Relaxed structures from a DFT study of O on N's site at the coherent twin boundary through the cations on (111) in TiN (Fm-3m)

They can include metastable forms and reference structures, such as a clean host or a free molecule. Learned potentials proposed many of the starting structures, and made any amorphous part.

A guest at one site (N125OTi126), relaxed in r2SCAN:
252
Lattice="8.9782 0 0 -4.4891 7.7754 0 0 0 34.3876" pbc="T T T"
Ti 4.489 0.854 1.141
Ti 2.984 3.461 1.141
Ti 5.994 3.461 1.141
Ti 1.558 0.899 1.207
Ti 7.421 0.899 1.207
Ti 0 3.449 1.151
Ti 4.489 5.977 1.207
Ti -1.502 6.051 1.151
Ti 1.502 6.051 1.151
N 0 1.722 2.36
N 2.998 1.731 2.374
N 5.981 1.731 2.374
N -1.497 4.319 2.371
N 1.497 4.319 2.371
N 4.489 4.314 2.374
N -2.998 6.914 2.36
N 0 6.912 2.371
N 2.998 6.914 2.36
Ti 0 0 3.573
Ti -1.483 2.591 3.592
Ti 1.483 2.591 3.592
Ti 4.489 2.592 3.557
Ti -2.987 5.196 3.592
Ti 0 5.184 3.58
Ti 2.987 5.196 3.592
Ti -1.504 7.764 3.592
Ti 1.504 7.764 3.592
N 1.497 0.865 4.825
N 4.489 0.869 4.822
N 7.481 0.865 4.825
N 0 3.461 4.826
N 2.997 3.453 4.822
N 5.981 3.453 4.822
N -1.492 6.045 4.826
N 1.492 6.045 4.826
N 4.489 6.046 4.825
Ti 0 1.725 6.04
Ti -1.493 4.322 6.042
Ti 1.493 4.322 6.042
Ti -2.995 6.913 6.04
Ti 0 6.907 6.042
Ti 2.995 6.913 6.04
Ti 2.993 1.728 6.053
Ti 5.985 1.728 6.053
Ti 4.489 4.32 6.053
N 0 0 7.234
N 2.993 0 7.231
N 5.985 0 7.231
N -1.496 2.592 7.231
N 1.496 2.592 7.231
N 4.489 2.592 7.234
N -2.992 5.184 7.231
N 0 5.184 7.234
N 2.992 5.184 7.231
Ti 1.496 0.864 8.526
Ti 4.489 0.863 8.524
Ti 7.482 0.864 8.526
Ti 0 3.456 8.526
Ti 2.992 3.456 8.524
Ti 5.986 3.456 8.524
Ti -1.496 6.047 8.526
Ti 1.496 6.047 8.526
Ti 4.489 6.048 8.526
N 0 0 9.82
N 2.992 0.001 9.82
N 5.986 0.001 9.82
N 1.497 2.591 9.82
N 4.489 2.592 9.822
N 7.481 2.591 9.82
N 0 5.184 9.82
N 2.994 5.183 9.82
N 5.985 5.183 9.82
Ti 0 1.728 11.009
Ti 2.993 1.728 11.01
Ti 5.985 1.728 11.01
Ti -1.496 4.32 11.009
Ti 1.496 4.32 11.009
Ti 4.489 4.32 11.01
Ti -2.993 6.912 11.009
Ti 0 6.911 11.009
Ti 2.993 6.912 11.009
N 1.496 0.864 12.229
N 4.489 0.864 12.228
N 7.482 0.864 12.229
N 0 3.456 12.228
N 2.993 3.456 12.228
N 5.986 3.456 12.228
N -1.496 6.047 12.228
N 1.496 6.047 12.228
N 4.489 6.048 12.229
Ti 0 0 13.466
Ti 2.993 0 13.466
Ti 5.985 0 13.466
Ti -1.497 2.592 13.466
Ti 1.497 2.592 13.466
Ti 4.489 2.592 13.466
Ti -2.993 5.183 13.466
Ti 0 5.184 13.466
Ti 2.993 5.183 13.466
N 0 1.728 14.68
N 2.993 1.728 14.681
N 5.985 1.728 14.681
N -1.496 4.32 14.68
N 1.496 4.32 14.68
N 4.489 4.32 14.681
N -2.993 6.911 14.68
N 0 6.911 14.68
N 2.993 6.911 14.68
Ti 1.496 0.864 15.897
Ti 4.489 0.864 15.897
Ti 7.482 0.864 15.897
Ti 0 3.456 15.897
Ti 2.993 3.456 15.897
Ti 5.986 3.456 15.897
Ti -1.497 6.048 15.897
Ti 1.497 6.048 15.897
Ti 4.489 6.048 15.897
N 0 0 17.121
N 2.993 0 17.121
N 5.985 0 17.121
N -1.496 2.592 17.121
N 1.496 2.592 17.121
N 4.489 2.592 17.121
N -2.993 5.184 17.121
N 0 5.184 17.121
N 2.993 5.184 17.121
Ti 0 1.728 18.345
Ti 2.993 1.728 18.346
Ti 5.986 1.728 18.346
Ti -1.496 4.32 18.345
Ti 1.496 4.32 18.345
Ti 4.489 4.32 18.346
Ti -2.993 6.911 18.345
Ti 0 6.912 18.345
Ti 2.993 6.911 18.345
N 1.496 0.864 19.562
N 4.489 0.864 19.562
N 7.482 0.864 19.562
N 0 3.456 19.562
N 2.993 3.456 19.562
N 5.985 3.456 19.562
N -1.496 6.047 19.562
N 1.496 6.047 19.562
N 4.489 6.048 19.562
Ti 0 0 20.776
Ti 2.993 0 20.776
Ti 5.985 0 20.776
Ti -1.496 2.592 20.776
Ti 1.496 2.592 20.776
Ti 4.489 2.592 20.776
Ti -2.992 5.183 20.776
Ti 0 5.184 20.776
Ti 2.992 5.183 20.776
N 0 1.728 22.013
N 2.993 1.728 22.014
N 5.985 1.728 22.014
N -1.496 4.32 22.014
N 1.496 4.32 22.014
N 4.489 4.319 22.014
N -2.993 6.912 22.013
N 0 6.911 22.014
N 2.993 6.912 22.013
Ti 1.496 0.864 23.233
Ti 4.489 0.864 23.234
Ti 7.482 0.864 23.233
Ti 0 3.456 23.232
Ti 2.993 3.456 23.234
Ti 5.985 3.456 23.234
Ti -1.496 6.048 23.232
Ti 1.496 6.048 23.232
Ti 4.489 6.048 23.233
N 0 0 24.422
N -1.496 2.592 24.423
N 1.496 2.592 24.423
N 4.489 2.592 24.422
N -2.992 5.184 24.423
N 0 5.184 24.421
N 2.992 5.184 24.423
N -1.497 7.775 24.423
N 1.497 7.775 24.423
Ti 0 1.727 25.716
Ti 2.993 1.728 25.717
Ti 5.985 1.728 25.717
Ti -1.497 4.319 25.718
Ti 1.497 4.319 25.718
Ti 4.489 4.319 25.717
Ti -2.993 6.912 25.716
Ti 0 6.912 25.718
Ti 2.993 6.912 25.716
N 0 0 27.008
N 2.993 0 27.012
N 5.985 0 27.012
N -1.497 2.592 27.012
N 1.497 2.592 27.012
N 4.489 2.592 27.008
N -2.993 5.183 27.012
N 0 5.184 27.008
N 2.993 5.183 27.012
Ti 1.494 0.863 28.202
Ti 4.489 0.868 28.2
Ti 7.484 0.863 28.202
Ti 0 3.456 28.19
Ti 2.996 3.454 28.2
Ti 5.982 3.454 28.2
Ti -1.496 6.047 28.19
Ti 1.496 6.047 28.19
Ti 4.489 6.05 28.202
N 0 1.729 29.417
N 2.997 1.73 29.416
N 5.981 1.73 29.416
N -1.492 4.322 29.42
N 1.492 4.322 29.42
N 4.489 4.315 29.416
N -2.992 6.911 29.417
N 0 6.907 29.42
N 2.992 6.911 29.417
Ti 2.985 0.011 30.65
Ti 5.993 0.011 30.65
Ti 1.502 2.579 30.65
Ti 7.476 2.579 30.65
Ti 3.006 5.185 30.65
Ti 5.972 5.185 30.65
Ti 0 0 30.669
Ti 4.489 2.592 30.663
Ti 0 5.184 30.685
N 1.491 0.861 31.882
N 4.489 0.863 31.871
N 7.487 0.861 31.882
N 0 3.461 31.868
N 2.992 3.456 31.871
N 5.986 3.456 31.871
N -1.492 6.045 31.868
N 1.492 6.045 31.868
N 4.489 6.053 31.882
Ti 0 1.799 33.035
Ti -2.932 6.876 33.035
Ti 2.932 6.876 33.035
Ti 2.987 1.725 33.092
Ti 5.991 1.725 33.092
Ti -1.505 4.314 33.101
Ti 1.505 4.314 33.101
Ti 4.489 4.326 33.092
Ti 0 6.922 33.101
O 0 0 34.315
N 2.977 0 34.315
N 6.001 0 34.315
N -1.489 2.578 34.315
N 1.489 2.578 34.315
N 4.489 2.592 34.314
N -3 5.197 34.315
N 0 5.184 34.316
N 3 5.197 34.315
